Relaxed point defects in Y2SeS2 (Pnma)

Each is one defect in a periodic cell, named by the atoms that it adds and removes. Nearby atoms may have rearranged, and its site needn't be the most stable one. Unless it was free, the lattice is the bulk crystal's, which may come from another functional.

One Se vacancy (S64Se31Y64, charge +2), relaxed in r2SCAN:
159
Lattice="0 15.6372 0 14.912 7.8186 0 0 7.8186 -15.4428" pbc="T T T"
Y 5.577 10.753 -14.796
Y 5.566 14.655 -14.792
Y 13.025 14.666 -14.804
Y 5.566 18.574 -14.792
Y 13.025 18.563 -14.804
Y 5.577 22.477 -14.796
Y 13.035 22.475 -14.793
Y 13.036 26.392 -14.793
S 0.913 10.775 -14.422
S 0.92 14.658 -14.381
S 8.365 14.66 -14.377
S 0.92 18.572 -14.38
S 8.366 18.57 -14.377
S 0.912 22.456 -14.421
S 8.377 22.474 -14.37
S 8.378 26.393 -14.37
Se 3.802 16.615 -13.769
Se 11.231 16.615 -13.803
Se 11.285 20.508 -13.757
Se 3.79 24.434 -13.794
Se 11.278 24.434 -13.765
Se 11.285 28.359 -13.757
Se 3.792 12.687 -13.75
Se 3.792 20.543 -13.749
Y 1.08 8.797 -12.487
Y 1.057 12.698 -12.259
Y 8.492 12.695 -12.262
Y 1.057 16.615 -12.271
Y 8.463 16.614 -12.271
Y 1.057 20.532 -12.258
Y 8.492 20.535 -12.261
Y 8.499 24.433 -12.257
S 6.314 10.75 -12.085
S 6.329 14.663 -12.083
S 6.329 18.568 -12.083
S 6.314 22.483 -12.085
S 13.804 22.457 -12.082
S 13.804 26.413 -12.082
S 13.825 14.762 -12.027
S 13.825 18.47 -12.028
S 10.045 14.648 -11.079
S 2.605 14.65 -11.078
S 2.605 18.582 -11.078
S 10.046 18.584 -11.079
S 10.068 22.478 -11.087
S 10.068 26.39 -11.087
S 2.497 6.962 -11.011
S 2.498 10.635 -11.012
Y 12.072 16.615 -11.006
Y 4.745 8.797 -10.91
Y 4.786 12.725 -10.909
Y 12.24 12.714 -10.922
Y 4.771 16.615 -10.902
Y 4.788 20.505 -10.908
Y 12.241 20.517 -10.922
Y 12.233 24.434 -10.921
Se 0.111 4.933 -9.391
Se 7.542 8.797 -9.402
Se 0.111 12.661 -9.391
Se 7.549 12.717 -9.396
Se 0.077 16.616 -9.411
Se 7.545 16.616 -9.39
Se 7.549 20.514 -9.396
S 4.684 10.78 -8.8
S 4.646 14.664 -8.786
S 12.196 14.764 -8.811
S 12.197 18.463 -8.811
S 4.646 18.565 -8.785
S 4.683 22.448 -8.8
S 12.117 22.46 -8.804
S 12.117 26.405 -8.804
Y 9.314 10.756 -8.381
Y 1.844 14.683 -8.373
Y 9.313 14.668 -8.368
Y 1.844 18.548 -8.373
Y 9.313 18.563 -8.369
Y 9.314 22.475 -8.381
Y 1.974 6.713 -8.276
Y 1.975 10.881 -8.277
Y 5.658 8.795 -7.097
Y 5.662 12.717 -7.07
Y 13.091 12.712 -7.097
Y 5.627 16.613 -7.072
Y 5.662 20.51 -7.07
Y 13.091 20.515 -7.097
Y 13.084 24.432 -7.084
Y 12.919 16.613 -6.933
S 2.814 8.796 -6.728
S 10.293 8.796 -6.674
S 10.3 12.726 -6.678
S 2.825 16.615 -6.653
S 10.3 20.504 -6.679
S 2.853 4.857 -6.638
S 2.853 12.735 -6.639
S 10.214 16.615 -6.609
Se 14.859 18.508 -6.151
Se 7.407 10.749 -6.054
Se 14.859 14.719 -6.15
Se 7.407 22.478 -6.054
Se 14.848 22.467 -6.062
Se 14.848 26.396 -6.062
Se 7.399 14.665 -6.041
Se 7.399 18.561 -6.041
Y 2.715 6.844 -4.505
Y 2.714 10.747 -4.505
Y 10.159 10.746 -4.549
Y 10.133 14.648 -4.511
Y 2.704 14.67 -4.522
Y 2.703 18.557 -4.522
Y 10.133 18.579 -4.511
Y 10.159 22.481 -4.549
S 4.873 4.893 -4.363
S 4.851 8.796 -4.4
S 12.321 8.795 -4.372
S 4.873 12.698 -4.363
S 12.333 12.727 -4.38
S 4.864 16.614 -4.36
S 12.333 20.502 -4.38
S 12.294 16.614 -4.301
S 1.129 4.906 -3.388
S 1.133 8.795 -3.375
S 8.593 8.795 -3.371
S 1.129 12.684 -3.387
S 8.59 12.69 -3.357
S 1.123 16.613 -3.38
S 8.59 20.537 -3.357
S 8.585 16.613 -3.337
Y 6.432 6.845 -3.185
Y 6.432 10.749 -3.185
Y 13.867 10.756 -3.194
Y 6.423 14.661 -3.177
Y 13.883 14.657 -3.167
Y 6.423 18.57 -3.177
Y 13.883 18.574 -3.167
Y 13.867 22.474 -3.194
Se 3.658 2.944 -1.683
Se 11.119 6.841 -1.676
Se 3.668 6.851 -1.674
Se 3.668 10.742 -1.674
Se 11.119 10.752 -1.676
Se 3.658 14.649 -1.682
Se 11.117 14.656 -1.66
Se 11.117 18.575 -1.66
S 6.548 4.887 -1.064
S 6.544 8.797 -1.071
S 14.006 8.797 -1.074
S 6.547 12.707 -1.063
S 14.007 12.704 -1.076
S 6.544 16.615 -1.053
S 14.012 16.615 -1.067
S 14.007 20.526 -1.076
Y 1.892 4.905 -0.672
Y 9.338 8.797 -0.664
Y 1.892 12.688 -0.671
Y 1.898 16.615 -0.707
Y 1.892 8.797 -0.646
Y 9.349 12.703 -0.647
Y 9.351 16.615 -0.637
Y 9.35 20.528 -0.647
